Relaxed point defects in K3Bi7Se12 (P-3)

Each is one defect in a periodic cell, named by the atoms that it adds and removes. Nearby atoms may have rearranged, and its site needn't be the most stable one. Unless it was free, the lattice is the bulk crystal's, which may come from another functional.

Pb in place of one Bi atom (Bi20K9PbSe36, charge -1), relaxed in r2SCAN+rVV10:
66
Lattice="10.496 0 -7.6647 -5.248 9.0898 -7.6647 5.248 9.0898 7.6647" pbc="T T T"
Bi 5.267 9.168 -11.502
Se 3.723 10.967 -9.899
Se 4.495 6.782 -9.809
Se 7.656 9.602 -9.817
Se 8.003 5.566 -9.475
Se 7.117 13.153 -9.542
Se 0.811 8.442 -9.431
K 5.185 9.134 -7.688
K 5.188 14.748 -7.24
K -0.027 6.087 -7.138
K 10.426 6.077 -7.139
Se 7.681 3.537 -5.904
Se 3.605 4.959 -5.858
Se 9.663 9.807 -5.895
Se -0.756 9.687 -5.839
Se 2.448 12.567 -5.843
Se 8.834 14.065 -5.82
Se 11.316 2.276 -5.608
Se -3.554 7.217 -5.526
Se 6.879 7.319 -5.533
Se 2.895 8.584 -5.479
Se 6.004 11.419 -5.519
Se 8.095 17.727 -5.476
Bi 6.77 1.5 -4.257
Bi 3.092 2.636 -4.329
Bi 5.954 5.142 -4.334
Bi 11.902 10.44 -4.313
Bi 1.445 10.463 -4.288
Bi -2.138 11.663 -4.311
Bi 8.354 11.684 -4.323
Bi 0.738 14.207 -4.306
Bi 11.158 14.207 -4.287
Bi 5.254 9.092 -3.811
Pb 9.897 4.093 -3.534
Bi -1.47 7.668 -3.363
Bi 3.832 16.846 -3.356
Bi -0.743 3.962 -3.35
Bi 12.677 6.432 -3.3
Bi 2.11 6.5 -3.341
Bi 9.02 7.657 -3.271
Bi 4.562 13.086 -3.332
Bi 7.386 15.647 -3.333
Se 2.376 0.542 -2.158
Se 4.477 6.746 -2.158
Se -0.689 15.901 -2.163
Se 7.669 9.658 -2.129
Se 3.616 10.918 -2.129
Se 14.113 10.854 -2.144
Se 7.952 5.581 -1.852
Se 1.552 4.21 -1.79
Se 0.798 8.409 -1.803
Se 6.87 13.301 -1.806
Se 2.829 14.714 -1.829
Se 11.29 8.235 -1.7
K 5.284 2.98 -0.488
K -0.188 12.199 -0.517
K 10.415 12.152 -0.497
K 5.257 9.067 0.005
K 0.013 18.121 0.02
Se 3.672 4.885 1.815
Se 2.375 12.532 1.836
Se 9.706 9.839 1.859
Se 6.929 7.274 2.141
Se 5.992 11.466 2.123
Se 2.833 8.542 2.16
Bi 5.246 9.092 3.817

Pb in place of one Bi atom (Bi20K9PbSe36, charge +1), relaxed in r2SCAN+rVV10:
66
Lattice="10.496 0 -7.6647 -5.248 9.0898 -7.6647 5.248 9.0898 7.6647" pbc="T T T"
Se 2.942 8.668 -13.036
Se 6.739 7.359 -12.934
Bi 5.294 9.097 -11.405
Se 3.463 11.605 -9.846
Se 7.776 9.622 -9.739
Se 6.853 13.201 -9.735
Se 4.47 6.897 -9.636
Se 8.183 5.642 -9.36
Se 0.828 8.451 -9.401
K 5.084 9.517 -7.768
K 10.429 18.008 -7.658
K 4.663 14.618 -7.557
K 0.191 6.014 -7.167
K 10.749 6.329 -7.214
Se 7.536 3.372 -6.134
Se 3.405 4.837 -5.935
Se 6.865 7.441 -5.821
Se -0.767 9.675 -5.761
Se 2.499 12.579 -5.81
Se 9.77 9.674 -5.662
Se 11.389 2.157 -5.618
Se 2.883 8.57 -5.565
Se 8.978 14.05 -5.604
Se 6.081 11.54 -5.516
Bi 5.934 5.177 -4.702
Bi 6.68 1.499 -4.281
Bi 1.502 10.439 -4.266
Bi 0.73 14.193 -4.287
Bi 3.088 2.583 -4.24
Bi -2.092 11.647 -4.229
Pb 9.96 4.094 -4.069
Bi 12.064 10.519 -4.083
Bi 8.3 11.791 -4.109
Bi 11.222 14.228 -3.955
Bi 5.284 9.082 -3.944
Bi 9.107 7.868 -3.691
Bi 12.705 6.45 -3.419
Bi 2.279 6.458 -3.41
Bi 4.517 13.076 -3.411
Bi -0.647 4.014 -3.264
Bi -1.323 7.723 -3.292
Bi 7.426 15.688 -3.308
Bi 3.828 16.808 -3.271
Se 4.668 6.77 -2.277
Se 7.623 9.466 -2.165
Se 3.695 10.881 -2.175
Se -0.732 15.771 -2.136
Se 2.404 0.517 -2.048
Se 7.338 4.474 -2.009
Se 14.192 10.918 -2.044
Se 11.238 8.345 -1.904
Se 0.974 8.443 -1.882
Se 6.947 13.232 -1.891
Se 1.723 4.215 -1.773
Se 2.841 14.643 -1.748
K 4.788 2.815 -0.488
K 10.082 11.782 -0.475
K 0.171 12.639 -0.448
K 5.247 9.044 -0.006
Se 3.644 4.92 1.857
Se 9.678 9.673 1.973
Se 2.457 12.74 2.059
Se 6.92 7.279 2.189
Se 2.928 8.712 2.199
Se 6.002 11.347 2.211
Bi 5.301 9.085 3.876

Pb in place of one Bi atom (Bi20K9PbSe36, charge +3), loosely relaxed in r2SCAN+rVV10:
66
Lattice="10.496 0 -7.6647 -5.248 9.0898 -7.6647 5.248 9.0898 7.6647" pbc="T T T"
Se 6.641 7.349 -13.011
Bi 5.226 9.034 -11.378
Se 7.742 9.587 -9.827
Se 7.099 13.227 -9.66
Se 4.42 6.812 -9.636
Se 3.573 11.206 -9.592
Se 8.098 5.656 -9.414
Se 0.694 8.432 -9.428
K 5.411 9.227 -7.65
K 10.674 6.451 -7.285
K -0.216 6.111 -7.164
K 5.657 14.863 -7.145
Se 2.562 12.643 -6.236
Se 7.728 3.364 -5.901
Se 3.848 4.824 -5.855
Se -0.932 9.591 -5.87
Se 2.906 8.482 -5.72
Se 8.898 14.017 -5.66
Se 6.985 7.272 -5.631
Se 9.667 9.708 -5.631
Se 6.034 11.558 -5.508
Se 11.232 2.286 -5.449
Se 8.12 17.686 -5.356
Bi 1.386 10.292 -4.527
Bi 0.652 14.341 -4.475
Bi 6.119 5.09 -4.431
Bi 6.669 1.421 -4.196
Bi 3.144 2.592 -4.245
Bi -2.138 11.655 -4.208
Bi 12.064 10.559 -4.149
Bi 8.252 11.765 -4.111
Bi 11.152 14.207 -4.037
Bi 5.24 9.091 -3.915
Pb 9.945 4.04 -3.634
Bi 9.144 7.931 -3.592
Bi 2.309 6.455 -3.526
Bi 12.693 6.493 -3.494
Bi -1.448 7.667 -3.447
Bi 3.75 16.803 -3.371
Bi -0.667 4.075 -3.317
Bi 4.512 13.131 -3.323
Bi 7.341 15.655 -3.243
Se -0.633 15.799 -2.357
Se 3.538 10.89 -2.322
Se 4.578 6.846 -2.218
Se 0.921 8.566 -2.194
Se 2.305 0.495 -2.147
Se 7.582 9.516 -2.137
Se 14.176 10.952 -2.138
Se 11.376 8.394 -1.863
Se 1.651 4.311 -1.797
Se 6.754 13.254 -1.768
Se 2.707 14.677 -1.828
Se 7.601 3.937 -0.902
K 4.426 2.743 -0.564
K 10.673 11.76 -0.493
K 0.12 12.597 -0.509
K 5.135 9.311 -0.06
K 15.601 9.004 -0.025
Se 3.552 4.937 1.805
Se 9.726 9.737 1.942
Se 6.868 7.407 1.996
Se 2.433 12.755 1.974
Se 2.842 8.713 2.109
Se 6.076 11.533 2.146
Bi 5.291 9.185 3.708

Pb in place of one Bi atom (Bi20K9PbSe36, atomic moments summing to 0.6 μB), relaxed in r2SCAN+rVV10:
66
Lattice="10.496 0 -7.6647 -5.248 9.0898 -7.6647 5.248 9.0898 7.6647" pbc="T T T"
Bi 5.219 9.112 -11.469
Se 4.476 6.778 -9.814
Se 7.651 9.605 -9.822
Se 3.589 10.808 -9.778
Se 7.984 5.574 -9.519
Se 0.781 8.451 -9.503
Se 6.96 13.224 -9.544
K 5.263 9.087 -7.66
K 10.489 18.168 -7.655
K 10.335 6.09 -7.161
K -0.011 6.177 -7.155
K 5.22 14.869 -7.186
Se 7.74 3.521 -5.863
Se 3.648 4.928 -5.854
Se -0.798 9.732 -5.828
Se 9.676 9.807 -5.846
Se 2.474 12.573 -5.833
Se 8.823 14.043 -5.829
Se 11.243 2.372 -5.543
Se -3.603 7.273 -5.52
Se 6.911 7.314 -5.535
Se 2.885 8.578 -5.492
Se 6.006 11.41 -5.5
Se 8.093 17.686 -5.504
Bi 6.721 1.423 -4.283
Bi 3.107 2.611 -4.303
Bi 5.974 5.136 -4.348
Bi 1.469 10.469 -4.28
Bi 11.937 10.487 -4.299
Bi -2.147 11.687 -4.326
Bi 8.348 11.706 -4.296
Bi 0.712 14.196 -4.333
Bi 11.176 14.218 -4.302
Bi 5.273 9.091 -3.821
Bi -0.709 3.985 -3.351
Bi 12.654 6.486 -3.367
Bi -1.462 7.694 -3.378
Bi 7.378 15.619 -3.361
Bi 3.787 16.799 -3.375
Pb 9.797 3.901 -3.348
Bi 2.158 6.485 -3.331
Bi 9.074 7.716 -3.341
Bi 4.552 13.087 -3.326
Se 2.374 0.519 -2.162
Se 14.12 10.89 -2.151
Se -0.738 15.865 -2.171
Se 4.529 6.721 -2.146
Se 7.669 9.624 -2.132
Se 3.615 10.907 -2.136
Se 8.018 5.606 -1.878
Se 1.568 4.2 -1.779
Se 11.323 8.324 -1.764
Se 0.814 8.396 -1.818
Se 6.87 13.299 -1.801
Se 2.823 14.702 -1.807
K 5.357 2.913 -0.499
K 10.498 12.14 -0.512
K -0.073 12.162 -0.49
K 5.245 9.089 0
Se 3.679 4.882 1.774
Se 9.696 9.826 1.825
Se 2.402 12.585 1.827
Se 6.894 7.275 2.123
Se 2.842 8.586 2.149
Se 6.011 11.445 2.144
Bi 5.25 9.099 3.818

Pb in place of one Bi atom (Bi20K9PbSe36, charge +2, atomic moments summing to 0.7 μB), loosely relaxed in r2SCAN+rVV10:
66
Lattice="10.496 0 -7.6647 -5.248 9.0898 -7.6647 5.248 9.0898 7.6647" pbc="T T T"
Bi 5.199 9.133 -11.462
Se 7.657 9.53 -9.9
Se 4.453 6.875 -9.798
Se 3.697 11.004 -9.829
Se 7.977 5.617 -9.56
Se 7.12 13.15 -9.609
Se 0.819 8.515 -9.533
K 5.339 9.229 -7.677
K 10.453 0.013 -7.644
K 10.345 6.441 -7.325
K 0.058 6.288 -7.191
K 5.365 14.786 -7.229
Se 2.579 12.741 -6.239
Se 7.75 3.456 -5.912
Se 3.791 4.839 -5.875
Se -0.885 9.601 -5.874
Se 2.924 8.511 -5.657
Se 8.809 14.003 -5.705
Se 6.922 7.306 -5.587
Se 9.687 9.57 -5.57
Se 11.286 2.449 -5.508
Se -3.732 7.225 -5.537
Se 6.041 11.451 -5.463
Se 8.067 17.725 -5.486
Bi 6.061 5.086 -4.436
Bi 1.38 10.294 -4.443
Bi 0.761 14.301 -4.38
Bi 6.729 1.443 -4.166
Bi 3.108 2.568 -4.249
Bi -2.149 11.705 -4.152
Bi 11.175 14.197 -4.154
Bi 12.028 10.479 -4.095
Bi 8.266 11.756 -4.09
Bi 5.234 9.08 -3.86
Pb 9.892 4.05 -3.603
Bi -1.538 7.676 -3.637
Bi 2.254 6.445 -3.497
Bi 9.106 7.853 -3.497
Bi -0.726 4.035 -3.359
Bi 12.742 6.453 -3.404
Bi 7.406 15.692 -3.448
Bi 3.82 16.841 -3.359
Bi 4.56 13.124 -3.273
Se 4.526 6.758 -2.19
Se 0.862 8.585 -2.212
Se 3.558 10.912 -2.23
Se -0.605 15.787 -2.226
Se 2.384 0.529 -2.108
Se 7.596 9.534 -2.09
Se 14.158 10.941 -2.098
Se 1.541 4.335 -1.775
Se 11.328 8.315 -1.801
Se 6.891 13.278 -1.843
Se 2.872 14.715 -1.734
Se 7.594 4.295 -0.829
K 4.49 2.904 -0.548
K 10.639 11.858 -0.468
K 0.088 12.533 -0.509
K 5.123 9.127 -0.022
Se 3.666 4.969 1.91
Se 9.704 9.769 1.95
Se 2.38 12.568 1.94
Se 6.903 7.399 2.1
Se 6.041 11.449 2.149
Se 2.88 8.634 2.218
Bi 5.299 9.146 3.799
